Relaxed structures: Pm-3m YAg(100) on P4/mmm NbIr(110)

5 cells of YAg(100) on 4 of NbIr(110), with [02-1] along [001]; the film is strained by +0.0% and −4.4% in the plane and +2.7% along its normal. The learned potential PET-MAD placed the film on the substrate, for up to three pairs of terminations. DFT then relaxed up to 6 Å on each side of the interface, with the rest of the substrate held and the rest of the film rigid, and the same atoms of each slab alone.

The interface (20 Ag, 24 Ir, 24 Nb and 20 Y atoms), relaxed in r2SCAN+rVV10:
88
Lattice="7.714 0 0 0 8.0692 0 0 0 40.32" pbc="T T F"
Nb 0.003 2.021 7.4
Nb 3.86 2.021 7.4
Nb 0.003 6.056 7.4
Nb 3.86 6.056 7.4
Ir 1.929 0.002 7.502
Ir 5.786 0.002 7.502
Ir 1.929 4.037 7.502
Ir 5.786 4.037 7.502
Nb 0.002 0.004 9.448
Nb 3.859 0.004 9.448
Ir 1.926 2.019 9.429
Ir 5.783 2.019 9.429
Nb 0.002 4.038 9.448
Nb 3.859 4.038 9.448
Ir 1.926 6.054 9.429
Ir 5.783 6.054 9.429
Ir 1.926 0.002 11.476
Ir 5.783 0.002 11.476
Nb 3.854 2.021 11.467
Nb 7.711 2.021 11.467
Ir 1.926 4.036 11.476
Ir 5.783 4.036 11.476
Nb 3.854 6.056 11.467
Nb 7.711 6.056 11.467
Nb 3.866 0.037 13.526
Ir 1.912 2.02 13.493
Ir 5.784 2.017 13.491
Nb 3.84 3.993 13.522
Nb 7.7 4.125 13.503
Ir 1.972 6.053 13.493
Ir 5.747 6.053 13.515
Nb 0.008 7.99 13.505
Nb 7.654 1.998 15.356
Nb 3.879 2.02 15.526
Ir 1.922 4.067 15.503
Nb 0.001 6.061 15.518
Nb 3.92 6.061 15.546
Ir 1.957 8.044 15.513
Ir 5.768 4.05 15.579
Ir 5.793 8.048 15.615
Ir 1.702 2.016 17.332
Nb 7.58 4.129 17.499
Ir 2.072 6.058 17.543
Nb 0.139 7.833 17.547
Nb 3.875 0.371 17.567
Ir 5.974 2.001 17.609
Nb 3.608 3.893 17.558
Ir 5.69 6.064 17.738
Y 1.873 2.001 19.95
Y 3.648 6.448 19.877
Y 6.271 0.383 20.012
Y 5.395 3.561 19.955
Y 0.472 5.598 20.012
Ag 4.079 1.15 21.867
Ag 2.766 4.246 21.865
Ag 1.214 7.811 21.901
Ag 7.511 2.859 21.971
Ag 5.848 5.996 22.038
Y 6.581 0.406 23.69
Y 5.067 3.584 23.712
Y 0.469 5.247 23.736
Y 3.504 6.821 23.707
Y 1.98 1.998 23.824
Ag 4.292 1.19 25.629
Ag 7.378 2.804 25.629
Ag 2.749 4.418 25.629
Ag 5.835 6.031 25.629
Ag 1.206 7.645 25.629
Y 6.606 0.383 27.483
Y 1.978 1.997 27.483
Y 5.063 3.611 27.483
Y 0.435 5.224 27.483
Y 3.521 6.838 27.483
Ag 4.293 1.194 29.311
Ag 7.379 2.808 29.311
Ag 2.75 4.422 29.311
Ag 5.836 6.036 29.311
Ag 1.207 7.65 29.311
Y 6.606 0.381 31.177
Y 1.977 1.994 31.177
Y 5.063 3.608 31.177
Y 0.435 5.222 31.177
Y 3.52 6.836 31.177
Ag 4.294 1.193 32.959
Ag 7.38 2.807 32.959
Ag 2.751 4.42 32.959
Ag 5.837 6.034 32.959
Ag 1.208 7.648 32.959

The strained slab of Pm-3m YAg(100) alone (20 Ag and 20 Y atoms), relaxed in r2SCAN+rVV10:
40
Lattice="7.714 0 0 0 8.0692 0 0 0 25.92" pbc="T T F"
Y 6.597 0.387 6.451
Y 1.968 2.001 6.451
Y 5.054 3.615 6.451
Y 0.425 5.228 6.451
Y 3.511 6.842 6.451
Ag 4.282 1.194 8.213
Ag 7.368 2.808 8.213
Ag 2.739 4.422 8.213
Ag 5.825 6.035 8.213
Ag 1.196 7.649 8.213
Y 6.596 0.386 10.149
Y 1.967 1.999 10.149
Y 5.053 3.613 10.149
Y 0.424 5.227 10.149
Y 3.51 6.841 10.149
Ag 4.281 1.193 12.032
Ag 7.367 2.807 12.032
Ag 2.739 4.42 12.032
Ag 5.824 6.034 12.032
Ag 1.196 7.648 12.032
Y 6.596 0.386 13.886
Y 1.967 2 13.886
Y 5.053 3.613 13.886
Y 0.424 5.227 13.886
Y 3.51 6.841 13.886
Ag 4.282 1.197 15.714
Ag 7.368 2.811 15.714
Ag 2.74 4.425 15.714
Ag 5.825 6.039 15.714
Ag 1.197 7.652 15.714
Y 6.595 0.383 17.58
Y 1.967 1.997 17.58
Y 5.052 3.611 17.58
Y 0.424 5.225 17.58
Y 3.51 6.839 17.58
Ag 4.283 1.196 19.362
Ag 7.369 2.809 19.362
Ag 2.74 4.423 19.362
Ag 5.826 6.037 19.362
Ag 1.198 7.651 19.362

The interface (20 Ag, 24 Ir, 24 Nb and 20 Y atoms), relaxed in r2SCAN+rVV10:
88
Lattice="7.714 0 0 0 8.0692 0 0 0 38.4" pbc="T T F"
Nb 0.003 2.021 6.726
Nb 3.86 2.021 6.726
Nb 0.003 6.056 6.726
Nb 3.86 6.056 6.726
Ir 1.929 0.002 6.828
Ir 5.786 0.002 6.828
Ir 1.929 4.037 6.828
Ir 5.786 4.037 6.828
Nb 0.002 0.004 8.774
Nb 3.859 0.004 8.774
Ir 1.926 2.019 8.755
Ir 5.783 2.019 8.755
Nb 0.002 4.038 8.774
Nb 3.859 4.038 8.774
Ir 1.926 6.054 8.755
Ir 5.783 6.054 8.755
Ir 1.926 0.002 10.803
Ir 5.783 0.002 10.803
Nb 3.854 2.021 10.793
Nb 7.711 2.021 10.793
Ir 1.926 4.036 10.803
Ir 5.783 4.036 10.803
Nb 3.854 6.056 10.793
Nb 7.711 6.056 10.793
Ir 1.948 2.03 12.819
Ir 5.765 2.017 12.824
Nb 3.872 4.114 12.806
Ir 1.902 6.042 12.823
Ir 5.82 6.068 12.83
Nb 3.835 8.003 12.797
Nb 0.017 0.075 12.867
Nb 7.686 3.972 12.867
Ir 5.756 0.034 14.846
Nb 3.839 2.017 14.752
Ir 1.913 4.03 14.847
Nb 0.006 6.075 14.776
Nb 3.873 6.061 14.81
Nb 0.016 2.007 14.871
Ir 5.753 4.041 14.935
Ir 1.938 8.064 14.909
Nb 0.017 3.841 16.838
Ir 1.853 6.037 16.807
Nb 7.505 0.221 16.901
Ir 2.271 2.048 16.853
Ir 5.498 2.025 16.898
Nb 3.661 4.268 16.921
Ir 5.989 6.165 16.882
Nb 4.035 7.832 16.954
Ag 1.957 0.016 18.708
Ag 5.571 4.421 18.908
Ag 0.268 5.891 18.956
Ag 6.95 1.821 19.2
Ag 1.579 3.344 19.184
Y 4.06 2.062 19.603
Y 5.774 7.243 19.994
Y 2.849 5.659 20.315
Y 1.151 0.87 21.169
Y 7.237 3.981 21.165
Ag 6.135 1.376 22.217
Ag 2.277 3.404 22.274
Ag 3.647 7.951 22.421
Ag 4.865 5.003 22.508
Ag 0.382 6.445 22.566
Y 1.153 0.813 24.392
Y 4.238 2.427 24.392
Y 7.324 4.041 24.392
Y 2.695 5.654 24.392
Y 5.781 7.268 24.392
Ag 3.467 0.006 26.246
Ag 6.552 1.62 26.246
Ag 1.924 3.234 26.246
Ag 5.01 4.848 26.246
Ag 0.381 6.462 26.246
Y 1.152 0.813 28.089
Y 4.238 2.427 28.089
Y 7.324 4.041 28.089
Y 2.695 5.654 28.089
Y 5.781 7.268 28.089
Ag 3.467 0.007 29.976
Ag 6.553 1.621 29.976
Ag 1.924 3.235 29.976
Ag 5.01 4.849 29.976
Ag 0.382 6.463 29.976
Y 1.156 0.815 31.707
Y 4.242 2.429 31.707
Y 7.327 4.043 31.707
Y 2.699 5.657 31.707
Y 5.785 7.271 31.707

The strained slab of Pm-3m YAg(100) alone (20 Ag and 20 Y atoms), relaxed in r2SCAN+rVV10:
40
Lattice="7.714 0 0 0 8.0692 0 0 0 25.92" pbc="T T F"
Ag 3.451 0.024 6.47
Ag 6.537 1.638 6.47
Ag 1.909 3.252 6.47
Ag 4.994 4.866 6.47
Ag 0.366 6.479 6.47
Y 1.137 0.831 8.265
Y 4.223 2.445 8.265
Y 7.308 4.058 8.265
Y 2.68 5.672 8.265
Y 5.766 7.286 8.265
Ag 3.451 0.023 10.19
Ag 6.537 1.637 10.19
Ag 1.908 3.251 10.19
Ag 4.994 4.865 10.19
Ag 0.366 6.479 10.19
Y 1.137 0.83 12.041
Y 4.222 2.444 12.041
Y 7.308 4.057 12.041
Y 2.679 5.671 12.041
Y 5.765 7.285 12.041
Ag 3.451 0.023 13.895
Ag 6.537 1.637 13.895
Ag 1.908 3.25 13.895
Ag 4.994 4.864 13.895
Ag 0.365 6.478 13.895
Y 1.136 0.83 15.738
Y 4.222 2.444 15.738
Y 7.308 4.057 15.738
Y 2.679 5.671 15.738
Y 5.765 7.285 15.738
Ag 3.451 0.024 17.625
Ag 6.537 1.638 17.625
Ag 1.909 3.252 17.625
Ag 4.994 4.866 17.625
Ag 0.366 6.479 17.625
Y 1.14 0.832 19.356
Y 4.226 2.446 19.356
Y 7.312 4.06 19.356
Y 2.683 5.673 19.356
Y 5.769 7.287 19.356
